Relaxed surfaces of Ca2O3C3Zr4 (P21/m)

Miller indices refer to the conventional cell with roughly a = 6.6 Å, b = 3.3 Å, c = 14.4 Å, beta = 90.2°. A slab's termination, or an adsorbate's site, needn't be the most stable one. Unless it was free, the lattice is the bulk crystal's, which may come from another functional.

A (001) slab (6 C, 4 Ca, 6 O and 8 Zr atoms), relaxed in r2SCAN:
24
Lattice="3.3166 0 0 0 6.6769 0 0 0 26.8878" pbc="T T F"
Ca 0.829 0.827 7.545
Ca 0.829 4.167 7.49
O 2.487 2.463 7.707
O 2.487 5.87 7.711
O 0.829 0.825 9.881
C 0.829 4.169 9.923
Zr 2.487 2.593 9.979
Zr 2.487 5.734 9.987
C 2.487 2.477 12.232
Zr 0.829 0.832 12.309
Zr 0.829 4.162 12.312
C 2.487 5.854 12.251
C 0.829 0.813 14.637
Zr 2.487 2.505 14.576
Zr 2.487 5.835 14.579
C 0.829 4.19 14.656
Zr 0.829 0.933 16.901
Zr 0.829 4.074 16.909
C 2.487 2.499 16.965
O 2.487 5.842 17.007
O 0.829 0.797 19.177
O 0.829 4.205 19.181
Ca 2.487 5.84 19.343
Ca 2.487 2.5 19.398
